Relaxed structures from a DFT study of an extra O atom in amorphous Ta4N

They can include metastable forms, forms that only their symmetry keeps from distorting, and reference structures, such as a clean host or a free molecule. Many lattices were held, and may come from another functional. Learned potentials proposed many of the starting structures, and made any amorphous part.

A cell of the glass with one added O atom (20 N, 1 O and 80 Ta atoms), relaxed in r2SCAN:
101
Lattice="11.1799 0.1747 0.0369 0.1764 11.8456 -0.1034 0.0359 -0.104 11.9278" pbc="T T T"
Ta 8.952 4.379 0.146
Ta 1.74 7.33 0.231
Ta 3.499 4.92 0.297
Ta 4.385 9.636 0.285
Ta 4.99 2.204 0.474
Ta 6.558 11.569 0.604
Ta 7.929 6.753 0.783
Ta 1.979 2.339 0.882
Ta 10.098 9.109 1.095
Ta 8.359 1.765 1.25
Ta 11.237 11.989 1.177
Ta 3.413 0.343 1.637
Ta 1.972 9.855 1.741
N 6.059 6.834 1.822
Ta 10.322 6.208 1.915
Ta 10.803 3.233 1.998
Ta 6.005 4.592 1.956
Ta 6.706 8.899 2.037
Ta 4.023 7.391 2.409
N 3.962 5.109 2.457
Ta 8.683 11.109 2.647
Ta 1.827 5.129 2.668
N 6.561 11.028 2.733
Ta 3.876 3.038 2.961
Ta 4.598 10.248 3
N 1.605 3.124 3.095
Ta 6.167 1.403 3.151
Ta 0.745 7.77 3.156
Ta 8.451 3.906 3.265
Ta 1.341 1.106 3.42
Ta 9.074 8.586 3.635
Ta 7.044 6.465 3.746
Ta 0.171 10.506 3.831
Ta 9.733 1.413 3.858
N 2.482 6.789 3.899
Ta 0.083 3.633 4.644
Ta 4.223 5.705 4.716
Ta 9.754 6.188 4.816
Ta 2.807 8.659 4.926
Ta 6.636 10.795 4.878
Ta 6.191 3.663 5
Ta 3.277 11.786 5.01
N 7.918 5.012 5.051
N 4.513 10.031 5.077
Ta 5.549 8.179 5.207
Ta 2.694 2.834 5.39
Ta 7.729 1.408 5.627
Ta 1.387 6.036 5.633
Ta 10.953 8.623 5.915
Ta 9.26 10.89 5.945
N 0.18 10.573 6.01
Ta 0.213 0.89 6.124
Ta 8.076 8.386 6.191
Ta 9.148 3.695 6.391
Ta 5.215 1.366 6.503
Ta 6.855 5.887 6.749
Ta 4.461 10.25 7.141
Ta 4.17 4.062 7.156
Ta 3.845 7.154 7.235
Ta 1.029 3.58 7.434
Ta 1.626 10.316 7.434
N 1.105 5.694 7.631
Ta 10.079 6.191 7.601
N 10.561 2.475 7.723
Ta 2.853 0.991 7.819
Ta 7.116 11.016 7.839
N 8.066 7.235 7.96
Ta 9.035 1.169 8.174
Ta 7.023 3.478 8.157
N 4.968 0.217 8.261
Ta 0.94 7.793 8.279
N 9.223 10.981 8.381
Ta 6.164 8.254 8.59
Ta 9.315 8.97 8.68
Ta 0.432 0.97 9.022
Ta 4.864 5.555 9.205
Ta 4.991 2.059 9.393
Ta 10.064 3.876 9.388
Ta 1.897 5.639 9.538
Ta 7.835 6.093 9.703
Ta 3.337 8.44 9.715
Ta 5.268 10.886 9.925
Ta 2.314 2.935 10.027
N 8.077 4.013 10.07
N 5.378 8.811 10.436
Ta 7.677 1.907 10.568
Ta 0.524 9.465 10.62
Ta 9.321 11.328 10.628
N 3.458 6.48 10.712
N 4.281 3.467 10.752
Ta 10.302 6.95 10.835
N 9.615 9.166 10.831
N 0.242 11.587 10.75
O 5.841 0.82 10.889
Ta 2.421 11.525 10.924
Ta 6.248 4.224 11.131
Ta 7.491 8.985 11.162
Ta 10.661 1.993 11.361
N 2.421 9.279 11.516
Ta 5.379 6.957 11.677
Ta 0.626 4.515 11.79

A cell of the glass after its guest was taken out (20 N and 80 Ta atoms), relaxed in r2SCAN:
100
Lattice="11.1799 0.1747 0.0369 0.1764 11.8456 -0.1034 0.0359 -0.104 11.9278" pbc="T T T"
Ta 8.956 4.378 0.128
Ta 1.745 7.327 0.216
Ta 3.511 4.905 0.284
Ta 4.39 9.593 0.307
Ta 5.025 2.137 0.402
Ta 6.6 11.531 0.654
Ta 7.929 6.74 0.786
Ta 1.971 2.342 0.877
Ta 10.098 9.112 1.101
Ta 8.302 1.766 1.218
Ta 11.229 11.986 1.169
Ta 3.444 0.316 1.558
Ta 1.968 9.863 1.737
N 6.058 6.814 1.823
Ta 6.005 4.569 1.945
Ta 10.333 6.204 1.905
Ta 10.8 3.222 1.983
Ta 6.711 8.887 2.067
N 3.965 5.089 2.444
Ta 4.025 7.381 2.417
Ta 1.836 5.114 2.66
Ta 8.676 11.108 2.7
N 6.551 11.009 2.792
Ta 3.881 3.008 2.927
Ta 4.594 10.251 3.013
N 1.612 3.106 3.083
Ta 6.175 1.398 3.168
Ta 8.453 3.916 3.241
Ta 0.752 7.762 3.153
Ta 1.355 1.085 3.401
Ta 9.085 8.568 3.633
Ta 7.042 6.458 3.74
Ta 9.729 1.419 3.832
N 2.482 6.781 3.902
Ta 11.342 10.678 3.869
Ta 0.082 3.631 4.626
Ta 4.214 5.687 4.712
Ta 9.751 6.188 4.815
Ta 2.803 8.66 4.934
Ta 6.622 10.794 4.931
Ta 6.189 3.666 4.991
N 7.918 5.01 5.047
Ta 3.27 11.79 5.031
N 4.507 10.034 5.097
Ta 5.535 8.174 5.193
Ta 2.689 2.84 5.377
Ta 7.739 1.413 5.636
Ta 1.392 6.026 5.64
Ta 10.948 8.62 5.92
N 11.35 10.748 6.046
Ta 9.25 10.885 5.952
Ta 0.202 0.891 6.122
Ta 8.066 8.394 6.191
Ta 9.151 3.704 6.376
Ta 5.207 1.379 6.487
Ta 6.85 5.905 6.743
Ta 4.168 4.08 7.161
Ta 3.855 7.173 7.236
Ta 4.462 10.282 7.17
Ta 1.028 3.577 7.435
Ta 1.617 10.319 7.44
N 1.089 5.691 7.64
Ta 10.072 6.196 7.605
N 10.575 2.474 7.724
Ta 2.854 1.022 7.825
Ta 7.106 11.071 7.906
N 8.056 7.257 7.965
Ta 7.027 3.502 8.114
Ta 9.048 1.171 8.168
N 4.954 0.241 8.269
Ta 0.932 7.791 8.291
N 9.216 10.994 8.403
Ta 6.167 8.294 8.607
Ta 9.309 8.978 8.689
Ta 0.444 0.944 9.029
Ta 4.881 5.59 9.194
Ta 5.056 2.044 9.369
Ta 10.05 3.862 9.377
Ta 1.921 5.638 9.535
Ta 7.816 6.105 9.706
Ta 3.348 8.469 9.714
Ta 2.343 2.927 10.023
N 8.072 4.024 10.045
Ta 5.247 11.017 10.011
N 5.382 8.869 10.44
Ta 7.651 1.895 10.533
Ta 0.52 9.482 10.626
N 4.285 3.434 10.738
N 3.479 6.479 10.706
Ta 9.264 11.335 10.668
Ta 10.301 6.955 10.835
N 9.615 9.169 10.832
N 0.226 11.589 10.76
Ta 2.466 11.538 10.905
Ta 6.244 4.182 11.118
Ta 7.496 8.96 11.17
Ta 10.635 1.984 11.351
N 2.423 9.285 11.511
Ta 5.384 6.942 11.691
Ta 0.631 4.506 11.772

A cell of the glass with one added O atom (20 N, 1 O and 80 Ta atoms), relaxed in r2SCAN:
101
Lattice="11.5789 -0.1724 -0.1049 -0.1708 11.8769 -0.0266 -0.1049 -0.0261 11.5156" pbc="T T T"
Ta 4.169 2.642 0.019
Ta 2.828 9.232 0.031
Ta 8.398 9.412 0.091
Ta 4.123 11.68 0.159
Ta 6.769 1.088 0.258
Ta 11.361 5.184 0.298
Ta -0.072 8.657 0.491
Ta 9.526 2.466 0.605
Ta 1.297 2.429 0.909
N 7.825 5.497 0.972
Ta 1.262 11.377 1.134
Ta 6.54 3.792 1.176
Ta 5.425 8.631 1.202
Ta 2.477 6.545 1.359
Ta 9.155 7.052 1.371
N 3.221 2.566 1.89
N 1.194 5.049 1.929
N 3.43 8.553 1.972
Ta 6.674 11.007 2.105
Ta 10.253 9.895 2.27
Ta 6.486 6.285 2.411
Ta 10.954 0.967 2.501
Ta 9.072 4.499 2.536
Ta 5.073 1.601 2.598
Ta 8.05 1.764 2.679
Ta 3.795 4.346 2.906
Ta 1.525 8.841 2.87
Ta 3.561 10.738 2.854
Ta -0.112 6.608 3.074
Ta 0.137 3.746 3.224
N 9.836 7.929 3.193
Ta 7.719 8.724 3.207
Ta 2.254 1.686 3.553
N 5.296 11.59 3.635
Ta 4.107 7.52 3.702
N 5.236 5.718 4.006
Ta 0.63 11.255 4.082
Ta 6.458 3.838 4.218
Ta 9.158 11.435 4.266
N 0.783 5.264 4.497
Ta 8.902 6.587 4.557
Ta 5.583 9.775 4.663
N 2.838 0.051 4.815
Ta 11.096 8.589 4.803
Ta 6.715 0.768 4.947
Ta 8.952 2.84 5.015
Ta 4.262 2.193 5.384
Ta 1.836 6.871 5.355
Ta 2.515 9.82 5.448
Ta 11.249 1.59 5.53
Ta 1.966 3.806 5.508
Ta 6.423 6.935 5.505
Ta 10.773 4.873 5.771
Ta 4.355 5.062 5.84
Ta 8.121 9.49 6.012
N 6.438 4.986 6.416
O 4.424 10.198 6.372
N 8.167 7.384 6.586
Ta 11.137 10.566 6.632
Ta 2.085 0.729 6.752
Ta 8.747 0.45 6.873
Ta 4.335 8.014 6.891
N 6.304 0.834 7.045
Ta 6.543 2.937 7.072
N 0.857 5.217 7.099
Ta 10.095 7.794 7.262
Ta 8.318 5.426 7.381
N 1.655 10.514 7.441
Ta 6.149 10.718 7.458
Ta 1.495 8.436 7.711
Ta 9.413 2.986 7.917
Ta 0.81 3.144 7.899
Ta 2.614 5.699 8.025
N 3.437 0.825 8.313
Ta 3.718 3.109 8.261
Ta 11.077 0.551 8.429
Ta 5.543 5.612 8.38
Ta 7.054 8.075 8.367
N 5.165 9.187 8.604
Ta 11.073 5.234 8.745
Ta 9.04 10.138 8.739
Ta 3.407 10.537 8.738
N -0.092 7.554 8.822
Ta 5.328 0.947 9.165
Ta 8.348 0.801 9.646
Ta 0.432 10.208 9.661
Ta 6.617 3.331 9.834
Ta 4.203 7.729 9.763
Ta 2.043 1.162 9.979
N 8.77 2.791 9.995
Ta 9.637 7.367 9.997
Ta 11.024 2.648 10.13
Ta 1.935 4.203 10.338
Ta 1.283 7.088 10.32
N 10.15 9.477 10.416
Ta 5.982 10.204 10.391
N 2.245 11.027 10.52
Ta 8.785 4.775 10.766
Ta 6.725 6.674 10.902
Ta 4.357 5.288 11.089
Ta 10.388 11.613 11.201

A cell of the glass with one added O atom (20 N, 1 O and 80 Ta atoms), relaxed in r2SCAN:
101
Lattice="11.2213 0.068 -0.0303 0.0687 11.5774 -0.05 -0.0259 -0.0504 12.1543" pbc="T T T"
Ta 4.791 2.267 0.144
Ta 4.291 9.676 0.121
N 8.683 0.793 0.295
N 9.616 3.346 0.562
Ta 3.945 5.072 0.585
Ta 6.064 7.013 0.566
Ta 8.474 8.697 0.616
N 6.34 9.227 0.602
N 0.48 11.415 0.691
Ta 8.979 5.457 0.938
N 2.938 1.649 1.042
Ta 6.939 11.529 0.978
Ta 3.141 7.566 1.142
N 6.608 2.131 1.229
Ta 11.199 7.837 1.477
Ta 1.755 9.983 1.641
Ta 6.26 4.233 1.766
Ta 11.203 3.877 1.933
Ta 8.699 2.158 1.999
N 9.331 7.278 2.113
Ta 3.813 0.124 2.232
Ta 1.118 1.338 2.183
N 8.321 10.161 2.198
Ta 3.254 3.292 2.447
Ta 10.395 10.854 2.388
N 1.795 8.126 2.642
Ta 5.993 9.162 2.664
Ta 7.547 6.541 2.873
N 5.909 11.312 2.859
Ta 1.948 6.018 3.125
Ta 4.747 6.426 3.119
Ta 5.833 1.881 3.267
Ta 10.309 5.959 3.675
Ta 8.836 8.73 3.744
Ta 7.939 11.542 3.796
N 6.289 5.19 3.86
Ta 3.369 8.801 3.952
Ta 7.818 3.717 4.183
Ta 0.457 8.488 4.207
Ta 10.303 1.823 4.263
Ta 1.623 11.159 4.383
Ta 1.256 3.808 4.618
Ta 3.192 1.721 4.677
Ta 4.82 4.071 4.862
Ta 5.166 11.074 4.854
N 4.751 7.513 5.01
Ta 10.168 10.698 5.331
O 10.824 4.995 5.368
Ta 6.748 6.78 5.454
N 9.044 3.076 5.642
N 3.4 10.06 5.617
Ta 3.309 6.133 5.734
Ta 7.452 9.768 6.027
Ta 5.524 1.926 6.438
Ta 0.669 6.425 6.383
Ta 8.415 1.256 6.501
Ta 9.463 7.971 6.458
Ta 1.577 9.394 6.643
Ta 0.513 1.103 6.688
Ta 4.727 8.719 6.693
Ta 10.584 3.671 6.913
N 8.168 6.32 6.906
Ta 7.635 4.189 7.017
Ta 3.313 0.063 7.073
Ta 2.663 3.278 7.059
Ta 5.03 4.638 7.773
N 2.097 1.378 8.117
Ta 9.725 10.691 8.097
Ta 6.271 11.192 8.101
Ta 2.962 7.144 8.171
Ta 6.617 7.023 8.283
N 8.079 0.576 8.539
Ta 9.515 5.838 8.455
Ta 0.175 8.306 8.731
N 4.979 8.27 8.885
N 10.6 4.004 8.969
Ta 9.531 2.05 9.109
Ta 6.694 2.242 9.07
Ta 0.991 5.486 9.16
Ta 1.089 11.384 9.186
Ta 3.88 1.777 9.259
Ta 3.631 9.851 9.316
Ta 1.019 2.624 9.404
Ta 8.678 8.646 9.498
Ta 3.336 4.384 9.936
N 10.268 0.113 10.072
Ta 8.268 11.39 10.509
Ta 4.319 6.953 10.558
Ta 6.321 9.096 10.561
Ta 5.893 4.524 10.709
Ta 7.851 6.271 10.692
Ta 5.254 0.064 10.777
Ta 10.311 4.216 10.998
Ta 10.443 7.136 10.975
Ta 1.807 8.415 10.996
Ta 10.794 9.98 11.41
Ta 7.794 2.621 11.628
Ta 2.28 0.174 11.674
Ta 10.615 1.422 11.765
Ta 1.885 3.025 11.97
Ta 1.259 5.648 12.108

A cell of the glass after its guest was taken out (20 N and 80 Ta atoms), relaxed in r2SCAN:
100
Lattice="11.2213 0.068 -0.0303 0.0687 11.5774 -0.05 -0.0259 -0.0504 12.1543" pbc="T T T"
Ta 1.272 5.686 -0.028
Ta 4.78 2.275 0.148
Ta 4.284 9.668 0.124
N 8.679 0.791 0.285
N 9.627 3.338 0.546
Ta 3.94 5.068 0.585
Ta 6.059 7.014 0.57
Ta 8.477 8.702 0.622
N 6.336 9.222 0.607
N 0.478 11.416 0.685
N 2.933 1.658 1.049
Ta 8.992 5.449 0.96
Ta 6.938 11.523 0.977
Ta 3.12 7.554 1.145
N 6.602 2.133 1.224
Ta 11.18 7.812 1.499
Ta 1.746 9.977 1.644
Ta 6.261 4.238 1.761
Ta 8.698 2.156 1.986
Ta 11.187 3.862 1.973
Ta 3.808 0.126 2.23
Ta 1.114 1.335 2.17
N 9.342 7.242 2.175
N 8.322 10.164 2.199
Ta 10.38 10.863 2.388
Ta 3.232 3.318 2.459
N 1.78 8.122 2.654
Ta 5.971 9.152 2.666
Ta 7.536 6.54 2.878
N 5.902 11.31 2.855
Ta 4.729 6.425 3.128
Ta 1.872 6.035 3.2
Ta 5.834 1.886 3.259
Ta 8.82 8.729 3.746
Ta 10.303 5.889 3.816
Ta 7.932 11.55 3.798
N 6.275 5.195 3.851
Ta 3.352 8.795 3.964
Ta 7.831 3.752 4.162
Ta 0.432 8.499 4.209
Ta 10.318 1.924 4.266
Ta 1.611 11.187 4.38
Ta 3.206 1.725 4.688
Ta 1.276 3.802 4.652
Ta 5.159 11.067 4.842
Ta 4.843 4.067 4.874
N 4.749 7.52 5.013
Ta 10.168 10.714 5.326
Ta 6.734 6.778 5.457
N 9.042 3.114 5.646
N 3.401 10.059 5.621
Ta 3.358 6.106 5.765
Ta 7.452 9.775 6.025
Ta 0.699 6.309 6.285
Ta 5.543 1.913 6.436
Ta 9.49 7.907 6.402
Ta 8.441 1.27 6.498
Ta 1.567 9.405 6.623
Ta 0.522 1.118 6.681
Ta 4.737 8.725 6.701
Ta 10.619 3.707 6.845
N 8.133 6.34 6.93
Ta 7.651 4.202 6.998
Ta 3.316 0.061 7.073
Ta 2.684 3.285 7.066
Ta 5.042 4.627 7.775
N 2.105 1.374 8.115
Ta 9.722 10.687 8.077
Ta 6.278 11.196 8.101
Ta 2.953 7.16 8.167
Ta 6.606 7.015 8.3
Ta 9.534 5.833 8.423
N 8.087 0.584 8.531
Ta 0.156 8.281 8.697
N 10.636 4.021 8.936
N 4.978 8.272 8.893
Ta 9.556 2.064 9.07
Ta 6.713 2.25 9.062
Ta 1.008 5.497 9.16
Ta 1.079 11.379 9.182
Ta 3.889 1.768 9.26
Ta 3.637 9.858 9.321
Ta 1.028 2.627 9.389
Ta 8.681 8.646 9.494
Ta 3.344 4.367 9.937
N 10.269 0.107 10.062
Ta 8.268 11.398 10.498
Ta 4.299 6.957 10.562
Ta 6.324 9.094 10.566
Ta 5.895 4.538 10.699
Ta 7.869 6.262 10.705
Ta 5.257 0.065 10.785
Ta 10.311 4.224 10.98
Ta 10.446 7.138 10.979
Ta 1.795 8.413 10.987
Ta 10.789 9.976 11.421
Ta 7.788 2.62 11.627
Ta 2.28 0.174 11.672
Ta 10.616 1.425 11.749
Ta 1.879 3.024 11.961
